Relaxed structures: F-43m InSb(110) on P212121 Rb2S5(001)

3 cells of InSb(110) on 2 of Rb2S5(001), with [001] along [100]; the film is strained by +0.5% and −1.5% in the plane and +0.2% along its normal. The learned potential PET-MAD placed the film on the substrate, for up to three pairs of terminations. DFT then relaxed up to 6 Å on each side of the interface, with the rest of the substrate held and the rest of the film rigid, and the same atoms of each slab alone.

The interface (30 In, 24 Rb, 60 S and 30 Sb atoms), relaxed in r2SCAN+rVV10:
144
Lattice="6.5602 0 0 0 13.6381 0 0 0 61.44" pbc="T T F"
S 6.136 2.663 6.553
S 6.136 9.482 6.553
S 2.946 1.645 7.128
Rb 2.837 5.051 7.11
S 2.946 8.464 7.128
Rb 2.837 11.87 7.11
S 4.925 1.186 7.35
S 4.925 8.005 7.35
S 6.139 4.337 7.825
S 6.139 11.156 7.825
S 0.661 3.999 9.529
S 0.661 10.818 9.529
Rb 0.779 0.574 9.692
Rb 0.779 7.393 9.692
Rb 4.062 2.841 10.212
Rb 4.062 9.66 10.212
S 3.905 6.255 10.415
S 3.905 13.073 10.415
S 2.83 5.952 12.136
S 2.83 12.771 12.136
S 1.687 2.273 12.588
S 1.687 9.092 12.588
S 6.284 1.704 12.682
S 6.284 8.524 12.682
Rb 6.059 5.131 12.811
Rb 6.059 11.95 12.811
S 2.916 0.791 13.382
S 2.916 7.61 13.382
S 3.644 4.201 15.29
S 3.644 11.02 15.29
Rb 0.501 1.721 15.861
Rb 0.501 8.54 15.861
S 0.276 5.114 15.99
S 0.276 11.933 15.99
S 4.873 5.682 16.084
S 4.873 12.502 16.084
S 3.73 2.542 16.536
S 3.73 9.361 16.536
S 2.676 2.856 18.26
S 2.676 9.676 18.26
Rb 2.497 6.267 18.455
Rb 2.497 13.086 18.455
Rb 5.777 3.961 18.963
Rb 5.777 10.78 18.963
S 5.956 0.553 19.158
S 5.956 7.372 19.158
S 0.45 0.867 20.882
S 0.45 7.687 20.882
S 1.593 4.546 21.334
S 1.593 11.365 21.334
S 3.556 5.114 21.428
S 3.556 11.934 21.428
Rb 3.781 1.688 21.557
Rb 3.781 8.507 21.557
S 0.364 6.028 22.128
S 0.364 12.847 22.128
S 6.196 2.618 24.036
S 6.196 9.437 24.036
Rb 2.779 5.098 24.607
Rb 2.779 11.917 24.607
S 3.004 1.705 24.736
S 3.004 8.524 24.736
S 4.967 1.137 24.83
S 4.967 7.956 24.83
S 6.11 4.277 25.282
S 6.11 11.096 25.282
S 0.592 3.972 27.022
S 0.555 10.769 27.039
Rb 0.788 7.327 27.236
Rb 0.677 0.561 27.277
Rb 4.011 9.793 27.636
Rb 4.033 2.914 27.78
S 3.832 13.097 27.879
S 3.963 6.387 28.085
S 2.577 12.537 29.406
S 2.909 6.47 29.852
S 1.659 2.115 30.119
S 0.832 9.176 30.272
S 6.194 1.971 30.369
S 2.76 8.487 30.479
S 2.587 0.419 30.873
Rb 5.745 12.324 30.896
Rb 5.901 5.381 31.007
S 6.295 8.685 31.96
Sb 3.1 11.201 33.494
Sb 3.215 2.17 33.636
Sb 3.119 6.638 33.587
In 1.464 8.921 33.955
In 1.786 13.517 34.371
In 1.774 4.382 34.499
In 4.446 11.133 36.006
In 4.563 2.079 36.119
In 4.478 6.707 36.064
Sb 6.21 8.929 36.122
Sb 6.172 13.409 36.14
Sb 6.136 4.41 36.192
Sb 2.936 2.1 38.438
In 1.278 4.373 38.438
Sb 2.936 6.646 38.438
In 1.278 8.919 38.438
Sb 2.936 11.192 38.438
In 1.278 13.465 38.438
In 4.559 2.1 40.751
Sb 6.216 4.373 40.751
In 4.559 6.646 40.751
Sb 6.216 8.919 40.751
In 4.559 11.192 40.751
Sb 6.216 13.465 40.751
Sb 2.936 2.1 43.065
In 1.278 4.373 43.065
Sb 2.936 6.646 43.065
In 1.278 8.919 43.065
Sb 2.936 11.192 43.065
In 1.278 13.465 43.065
In 4.559 2.1 45.378
Sb 6.216 4.373 45.378
In 4.559 6.646 45.378
Sb 6.216 8.919 45.378
In 4.559 11.192 45.378
Sb 6.216 13.465 45.378
Sb 2.936 2.1 47.691
In 1.278 4.373 47.691
Sb 2.936 6.646 47.691
In 1.278 8.919 47.691
Sb 2.936 11.192 47.691
In 1.278 13.465 47.691
In 4.559 2.1 50.005
Sb 6.216 4.373 50.005
In 4.559 6.646 50.005
Sb 6.216 8.919 50.005
In 4.559 11.192 50.005
Sb 6.216 13.465 50.005
Sb 2.888 2.106 52.283
Sb 2.888 6.652 52.283
Sb 2.888 11.198 52.283
In 1.222 4.379 52.379
In 1.222 8.925 52.379
In 1.222 13.471 52.379
In 5.035 2.104 54.059
In 5.035 6.65 54.059
In 5.035 11.196 54.059
Sb 6.422 4.377 54.886
Sb 6.422 8.923 54.886
Sb 6.422 13.469 54.886

The strained slab of F-43m InSb(110) alone (30 In and 30 Sb atoms), relaxed in r2SCAN+rVV10:
60
Lattice="6.5602 0 0 0 13.6381 0 0 0 34.56" pbc="T T F"
Sb 3.157 2.093 6.597
Sb 3.159 6.638 6.596
Sb 3.156 11.184 6.598
In 1.761 4.366 7.435
In 1.761 8.91 7.436
In 1.761 13.458 7.436
In 4.498 2.092 9.106
In 4.498 6.637 9.105
In 4.498 11.184 9.107
Sb 6.173 4.365 9.222
Sb 6.173 8.91 9.222
Sb 6.173 13.457 9.222
Sb 2.947 2.087 11.496
In 1.289 4.36 11.496
Sb 2.947 6.633 11.496
In 1.289 8.906 11.496
Sb 2.947 11.179 11.496
In 1.289 13.452 11.496
In 4.569 2.087 13.809
Sb 6.227 4.361 13.809
In 4.569 6.633 13.809
Sb 6.227 8.906 13.809
In 4.569 11.179 13.809
Sb 6.227 13.453 13.809
Sb 2.947 2.087 16.123
In 1.289 4.36 16.123
Sb 2.947 6.633 16.123
In 1.289 8.906 16.123
Sb 2.947 11.179 16.123
In 1.289 13.452 16.123
In 4.569 2.087 18.436
Sb 6.227 4.361 18.436
In 4.569 6.633 18.436
Sb 6.227 8.906 18.436
In 4.569 11.179 18.436
Sb 6.227 13.453 18.436
Sb 2.947 2.087 20.75
In 1.289 4.36 20.75
Sb 2.947 6.633 20.75
In 1.289 8.906 20.75
Sb 2.947 11.179 20.75
In 1.289 13.452 20.75
In 4.569 2.087 23.063
Sb 6.227 4.361 23.063
In 4.569 6.633 23.063
Sb 6.227 8.906 23.063
In 4.569 11.179 23.063
Sb 6.227 13.453 23.063
Sb 2.899 2.093 25.341
Sb 2.899 6.639 25.341
Sb 2.899 11.185 25.341
In 1.233 4.366 25.437
In 1.233 8.912 25.437
In 1.233 13.458 25.437
In 5.046 2.091 27.117
In 5.046 6.637 27.117
In 5.046 11.183 27.117
Sb 6.433 4.364 27.945
Sb 6.433 8.91 27.945
Sb 6.433 13.456 27.945
